Relaxed structures from a DFT study of interstitial O near the interface of amorphous HfO2 on amorphous In3GaZn2O8

They can include metastable forms and reference structures, such as a clean host or a free molecule. Learned potentials proposed many of the starting structures, and made any amorphous part.

A periodic cell (Ga10Hf40In30O161Zn20, charge +2), relaxed in r2SCAN:
261
Lattice="11 0 0 0 11 0 0 0 26.6804" pbc="T T T"
O 7.903 0.934 0.008
O 4.346 5.719 0.343
In 1.718 9.239 0.264
O 5.061 0.004 0.526
Ga 0.844 4.081 0.736
O 3.464 8.244 0.734
In 9.63 1.833 0.946
O 10.507 5.387 0.916
Zn 5.034 1.879 1.066
O 0.386 7.785 1.141
O 6.993 5.308 1.433
Zn 6.908 7.396 1.44
O 7.419 9.616 1.484
O 8.848 7.332 1.607
In 9.631 9.376 1.788
O 0.574 2.615 1.91
O 0.705 10.206 1.911
In 1.867 0.95 2.001
O 1.933 5.044 1.992
In 4.839 9.496 1.957
In 3.65 6.497 2.115
Zn 7.199 0.43 2.161
In 8.875 5.253 2.34
O 3.558 2.158 2.405
Zn 5.906 4.122 2.447
Ga 0.722 6.449 2.412
O 9.211 0.392 2.46
O 6.399 2.271 2.503
O 9.123 3.188 2.755
O 5.381 7.606 2.766
O 3.132 10.411 2.949
Zn 3.017 3.79 3.284
O 2.107 7.322 3.314
O 4.588 5.015 3.486
O 5.807 10.715 3.5
O 10.498 5.904 3.673
In 1.542 9.24 3.708
Zn 4.271 0.87 3.801
Zn 7.723 2.414 3.947
O 10.263 9.089 3.892
In 10.986 3.393 3.954
O 0.7 1.271 4.212
O 7.874 5.633 4.235
In 9.945 0.135 4.487
In 5.764 6.585 4.658
In 9.236 7.382 4.67
O 1.856 3.892 4.801
O 8.011 0.704 4.94
O 7.275 8.089 4.918
In 6.64 9.957 5.292
O 3.542 1.369 5.464
O 9.79 3.66 5.619
O 7.046 3.109 5.67
O 3.847 6.931 5.696
Ga 8.101 4.652 5.828
O 1.862 9.32 5.763
In 1.568 1.225 6.16
In 2.62 5.271 6.158
O 4.748 9.727 6.338
O 6.291 5.496 6.368
O 10.682 0.102 6.488
O 9.905 7.979 6.547
Ga 3.354 8.488 6.539
Ga 4.287 0.44 6.886
In 7.648 1.448 6.944
Zn 5.506 3.624 6.861
Zn 0.315 9.228 6.947
O 7.44 10.386 7.185
O 5.575 1.632 7.412
O 8.823 5.358 7.405
O 1.02 5.549 7.409
O 3.818 4.254 7.49
In 10.578 4.015 7.632
O 2.751 0.35 7.876
O 0.898 2.323 7.869
Ga 9.164 7.082 7.926
O 9.086 2.388 8.054
Zn 6.38 6.104 8.161
O 2.817 8.106 8.289
In 10.369 0.664 8.52
O 6.335 4.146 8.818
O 7.561 7.575 8.768
O 0.535 9.821 8.826
Zn 1.464 6.721 8.895
In 7.053 9.727 9.084
Zn 2.247 1.946 9.213
O 10.458 7.082 9.267
Zn 5.459 1.383 9.418
In 4.289 4.548 9.538
In 2.646 9.827 9.513
O 5.022 10.452 9.566
O 7.325 1.243 9.709
In 8.025 3.393 9.724
O 9.086 10.114 9.651
O 10.024 4.361 9.768
O 5.222 6.487 9.795
O 4.014 2.523 9.876
Ga 10.504 8.876 10.178
O 2.566 5.713 10.26
O 10.464 1.401 10.429
O 2.392 0.541 10.652
Ga 9.825 6.021 10.8
O 1.188 8.23 10.893
In 6.957 7.083 10.97
In 3.716 7.228 11.142
O 8.049 5.373 11.223
O 6.67 9.107 11.155
In 8.628 0.614 11.251
O 1.641 2.925 11.297
O 9.261 7.814 11.336
In 10.55 3.189 11.546
O 3.577 9.207 11.502
Ga 5.178 10.166 11.527
O 8.473 2.757 11.749
Zn 0.963 0.827 11.829
O 10.631 10.339 11.812
In 3.656 1.998 11.928
O 4.053 4.135 12.081
O 5.441 0.917 12.226
In 2.025 4.801 12.165
O 10.877 5.281 12.192
O 5.356 6.788 12.521
Zn 8.023 4.256 12.914
In 1.225 8.25 12.942
O 7.986 10.706 12.99
O 10.779 1.637 13.154
O 2.605 6.611 13.21
In 8.929 8.741 13.169
O 10.757 9.857 13.164
Ga 4.977 5.143 13.285
O 2.505 0.974 13.447
O 5.17 9.881 13.669
O 6.365 4.091 13.788
O 10.573 7.388 13.938
O 1.239 3.94 14.003
Zn 5.774 8.06 13.985
O 7.595 7.564 14.075
Hf 6.363 0.421 14.221
Zn 3.329 10.372 14.312
O 9.157 4.546 14.454
Hf 10.931 5.522 14.464
Zn 9.811 0.615 14.613
Hf 1.193 2.033 14.735
O 2.204 8.757 14.745
O 4.31 5.302 15.025
O 5.151 1.91 15.075
O 8.118 0.357 15.375
Hf 3.128 6.984 15.413
O 0.531 0.044 15.477
O 10.384 2.417 15.611
Zn 8.265 6.672 15.595
O 4.874 7.992 15.693
Hf 5.794 3.866 15.769
O 1.461 5.922 15.874
O 2.466 2.391 16.234
O 5.897 10.772 16.196
O 9.954 5.907 16.331
O 3.135 10.719 16.267
O 7.445 2.731 16.351
O 6.968 5.377 16.413
Hf 9.181 3.83 16.489
Hf 1.383 9.734 16.707
Hf 4.36 1.184 16.874
O 7.638 7.922 17.044
Hf 5.814 8.93 17.221
Hf 7.791 0.857 17.303
O 2.528 7.826 17.329
O 4.669 3.383 17.361
O 10.816 8.284 17.372
O 0.128 4.051 17.587
Hf 0.641 6.416 17.703
O 9.492 10.658 17.667
Hf 2.02 3.299 17.942
O 9.253 2.065 18.204
O 5.958 1.249 18.335
O 8.593 4.601 18.273
Hf 9.045 8.781 18.34
Hf 7.046 6.014 18.373
O 5.313 7.373 18.437
O 4.493 9.895 18.526
O 7.235 9.999 18.528
O 1.313 10.645 18.498
O 3.364 1.851 18.682
O 2.175 5.164 18.727
O 0.898 2.102 19.137
Hf 10.488 0.536 19.243
O 5.971 4.803 19.382
Hf 3.592 8.134 19.378
Hf 5.242 2.972 19.461
Hf 10.056 3.646 19.456
O 10.67 5.835 19.51
O 8.342 7.162 19.494
O 1.469 7.689 19.738
O 10.015 9.46 19.998
Hf 2.51 0.647 20.108
Hf 5.914 10.688 20.053
O 6.833 2.423 20.518
O 4.526 1.023 20.738
O 9.822 1.911 20.701
Hf 1.524 5.755 20.663
O 3.614 6.562 20.658
O 2.72 9.674 20.739
O 8.738 4.47 20.77
O 5.093 9.029 20.92
O 0.638 0.155 21.017
O 0.5 3.959 21.041
O 4.273 3.668 21.143
Hf 9.286 6.328 21.16
Hf 0.7 9.049 21.206
O 7.354 10.657 21.389
O 2.298 1.897 21.729
O 0.097 6.955 21.888
Hf 7.485 3.466 22.014
Hf 0.318 2.111 22.092
O 8.026 7.603 22.1
Hf 4.398 5.473 22.215
O 6.41 5.186 22.389
O 2.26 5.618 22.55
Hf 3.909 9.111 22.6
Hf 4.148 2.131 22.662
Hf 8.206 9.516 22.675
O 1.962 8.539 22.829
O 10.218 9.386 22.806
O 4.192 0.011 23.122
O 8.85 5.356 23.106
O 6.188 2.341 23.272
O 8.892 2.589 23.293
O 4.803 7.344 23.282
O 4.037 4.038 23.626
O 0.607 0.651 23.735
O 0.441 3.227 23.814
Hf 7.25 6.574 23.809
Hf 1.353 6.847 23.842
O 7.26 8.635 24.271
O 8.607 10.904 24.28
Hf 9.734 4.175 24.543
O 3.218 1.821 24.567
Hf 7.511 1.694 24.701
Hf 10.507 10.233 24.701
O 6.13 0.168 24.933
O 10.926 5.888 24.91
O 3.742 9.176 24.867
O 5.753 5.771 25.008
O 2.803 6.283 25.069
O 0.581 8.482 25.248
Hf 4.122 0.098 25.266
Hf 1.183 1.877 25.278
O 8.067 3.482 25.526
O 8.387 6.267 25.514
Hf 3.875 4.294 25.598
Hf 4.483 7.359 25.599
Hf 7.282 9.86 26.062
O 10.835 0.557 26.211
O 10.616 3.116 26.199
O 9.288 9.132 26.226
O 5.322 3.127 26.334
O 2.184 3.491 26.292
Zn 6.783 4.685 26.307
Hf 10.028 7.093 26.352
O 2.38 0.294 26.512
O 6.037 8.278 26.572

A periodic cell (Ga10Hf40In30O161Zn20, charge +2), relaxed in HSE06:
261
Lattice="11 0 0 0 11 0 0 0 26.6804" pbc="T T T"
O 4.345 5.785 0.335
In 1.724 9.259 0.291
O 5.064 0.031 0.539
O 3.486 8.295 0.722
Ga 0.826 4.097 0.766
O 10.498 5.404 0.908
In 9.632 1.841 0.97
Zn 5.065 1.896 1.121
O 0.416 7.79 1.129
O 7.029 5.324 1.428
Zn 6.906 7.41 1.431
O 7.424 9.681 1.475
O 8.861 7.371 1.563
In 9.608 9.412 1.798
O 0.598 2.611 1.918
O 0.695 10.222 1.909
In 1.882 0.958 1.979
O 1.94 5.085 1.971
In 4.846 9.532 1.978
In 3.661 6.536 2.117
Zn 7.212 0.419 2.316
In 8.897 5.282 2.342
O 3.558 2.161 2.437
Ga 0.738 6.475 2.419
O 9.231 0.421 2.48
O 6.445 2.296 2.51
Zn 5.946 4.146 2.457
O 9.171 3.221 2.757
O 5.38 7.64 2.757
O 3.109 10.418 2.929
Zn 3.025 3.829 3.266
O 2.122 7.372 3.281
O 4.604 5.048 3.446
O 5.762 10.719 3.556
O 10.491 5.975 3.655
In 1.522 9.262 3.699
Zn 4.21 0.862 3.845
O 10.249 9.107 3.883
Zn 7.776 2.453 3.955
In 0.001 3.363 3.988
O 7.892 5.64 4.226
O 0.664 1.279 4.281
In 9.933 0.128 4.509
O 1.843 3.985 4.749
In 5.757 6.597 4.652
In 9.221 7.399 4.652
O 8.001 0.691 4.924
O 7.268 8.106 4.87
In 6.626 9.946 5.317
O 3.455 1.317 5.505
O 9.787 3.663 5.622
O 7.056 3.108 5.658
O 3.819 6.912 5.663
O 1.841 9.325 5.745
Ga 8.083 4.664 5.832
In 1.518 1.106 6.229
In 2.591 5.268 6.188
O 6.31 5.52 6.33
O 4.739 9.705 6.33
O 10.64 0.024 6.51
O 9.893 7.914 6.534
Ga 3.342 8.473 6.499
Zn 5.492 3.6 6.821
Ga 4.25 0.401 6.897
In 7.619 1.445 6.916
Zn 0.299 9.164 6.954
O 7.452 10.381 7.186
O 5.561 1.574 7.371
O 8.804 5.293 7.439
O 3.819 4.244 7.452
O 1.003 5.497 7.45
In 10.569 3.953 7.625
O 2.738 0.282 7.921
O 0.836 2.225 7.905
Ga 9.144 7.025 7.908
O 9.067 2.305 8.059
Zn 6.36 6.056 8.138
O 2.811 8.099 8.229
In 10.291 0.578 8.534
O 7.538 7.546 8.722
O 6.323 4.088 8.777
O 0.464 9.764 8.85
Zn 1.464 6.712 8.921
In 7.036 9.638 9.041
Zn 2.158 1.879 9.297
O 10.396 7.018 9.265
Zn 5.415 1.325 9.364
In 4.309 4.452 9.481
In 2.598 9.765 9.503
O 5.067 10.386 9.556
O 7.267 1.311 9.737
In 8.006 3.37 9.72
O 9.02 10.046 9.711
O 10.03 4.232 9.76
O 5.275 6.423 9.8
O 3.971 2.444 9.858
O 2.666 5.636 10.176
Ga 10.482 8.793 10.218
O 10.407 1.179 10.502
O 2.324 0.426 10.748
Ga 9.787 5.901 10.737
O 1.322 8.014 10.666
In 7 7.057 10.945
O 8 5.259 11.136
In 3.771 7.162 11.076
In 8.485 0.57 11.202
O 1.632 2.923 11.204
O 6.723 9.1 11.178
O 9.151 7.649 11.311
In 10.597 3.022 11.497
O 3.594 9.131 11.456
Ga 5.19 10.106 11.492
Zn 0.726 0.357 11.78
O 8.542 2.692 11.772
In 3.555 1.904 11.887
In 2.026 4.776 12.004
O 10.778 9.67 12.038
O 4.039 4.031 12.067
O 10.868 5.246 12.128
O 5.399 0.864 12.247
O 5.404 6.724 12.515
In 1.307 8.288 12.711
Zn 8.052 4.214 12.865
In 9.096 8.815 13.042
O 2.573 6.508 13.093
O 8.152 10.839 13.098
O 10.876 1.465 13.175
Ga 4.982 5.055 13.21
O 2.637 1.057 13.619
O 5.218 9.794 13.575
O 6.417 4.101 13.789
O 1.239 4.011 13.918
O 10.684 7.542 13.853
Zn 5.853 7.999 13.964
O 7.731 7.813 14.135
Zn 3.36 10.322 14.119
Hf 6.25 0.394 14.22
Hf 10.944 5.626 14.297
Zn 9.452 0.943 14.419
O 9.251 4.506 14.374
O 2.45 8.686 14.399
Hf 1.204 2.197 14.596
O 4.314 5.253 14.95
O 5.23 1.964 15.103
Hf 3.121 6.947 15.214
O 0.516 10.314 15.413
O 7.915 0.37 15.494
O 10.412 2.281 15.622
Zn 8.275 6.788 15.606
Hf 5.839 3.936 15.749
O 4.879 7.884 15.673
O 1.449 5.932 15.753
O 1.306 0.329 16.025
O 5.402 10.671 16.048
O 2.485 2.478 16.209
O 9.976 5.927 16.196
O 2.672 10.81 16.184
O 7.523 2.816 16.371
Hf 9.28 3.841 16.392
O 6.956 5.476 16.371
Hf 4.311 1.308 16.827
O 7.612 7.95 17.109
O 2.388 7.82 17.217
Hf 5.746 8.911 17.172
Hf 1.182 9.391 17.172
O 4.694 3.362 17.33
Hf 7.84 0.978 17.388
O 0.135 4.073 17.541
Hf 0.561 6.236 17.608
O 10.661 8.139 17.555
O 9.534 10.678 17.75
Hf 2.018 3.288 17.947
O 8.669 4.675 18.166
O 5.937 1.274 18.256
O 9.264 2.098 18.288
Hf 7.101 6.015 18.35
O 5.302 7.415 18.449
Hf 8.916 8.845 18.474
O 4.431 9.896 18.502
O 7.173 10.078 18.458
O 3.349 1.861 18.68
O 2.143 5.169 18.675
O 1.273 10.551 18.741
O 0.887 2.094 19.127
O 5.976 4.804 19.288
Hf 10.453 0.583 19.368
Hf 5.26 2.999 19.472
Hf 10.043 3.704 19.463
O 10.695 5.873 19.506
O 8.319 7.186 19.544
Hf 3.709 8.168 19.543
O 1.591 7.793 19.815
Hf 5.87 10.712 20.028
O 9.973 9.507 20.096
Hf 2.497 0.711 20.186
O 6.857 2.441 20.487
O 3.66 6.489 20.645
O 4.529 1.055 20.732
O 8.686 4.532 20.695
Hf 1.549 5.817 20.651
O 9.815 1.997 20.754
O 5.073 9.031 20.923
O 2.751 9.783 20.869
O 0.498 4.014 21.025
O 0.618 0.236 21.109
O 4.341 3.692 21.17
Hf 9.313 6.351 21.188
Hf 0.727 9.113 21.259
O 7.338 10.606 21.314
O 2.306 1.976 21.764
O 0.133 7.002 21.869
Hf 7.508 3.496 22.008
O 8.07 7.626 22.117
Hf 0.312 2.193 22.154
Hf 4.413 5.504 22.277
O 6.432 5.219 22.398
O 2.265 5.657 22.539
Hf 4.173 2.179 22.702
Hf 3.901 9.182 22.683
Hf 8.236 9.546 22.666
O 10.247 9.398 22.839
O 1.972 8.581 22.873
O 8.878 5.363 23.06
O 4.223 0.081 23.15
O 6.219 2.372 23.245
O 8.924 2.644 23.286
O 4.799 7.393 23.271
O 4.048 4.062 23.658
O 0.6 0.715 23.76
Hf 7.281 6.606 23.82
O 0.448 3.295 23.853
Hf 1.364 6.873 23.856
O 8.634 10.941 24.23
O 7.295 8.672 24.254
O 3.227 1.861 24.599
Hf 9.721 4.245 24.587
Hf 7.555 1.713 24.689
Hf 10.518 10.268 24.727
O 6.149 0.221 24.947
O 10.946 5.932 24.922
O 3.773 9.232 24.866
O 5.768 5.826 25.003
O 2.827 6.316 25.05
Hf 4.141 0.154 25.307
Hf 1.178 1.916 25.307
O 0.602 8.525 25.266
O 8.03 3.529 25.482
O 8.445 6.247 25.465
Hf 3.847 4.344 25.631
Hf 4.504 7.406 25.618
Hf 7.298 9.914 26.088
O 10.857 0.583 26.228
O 10.588 3.131 26.218
O 9.299 9.172 26.217
O 2.159 3.536 26.302
Zn 6.749 4.692 26.316
O 5.269 3.195 26.408
Hf 10.041 7.136 26.378
O 2.386 0.317 26.526
O 6.069 8.308 26.546
O 7.969 0.976 26.622
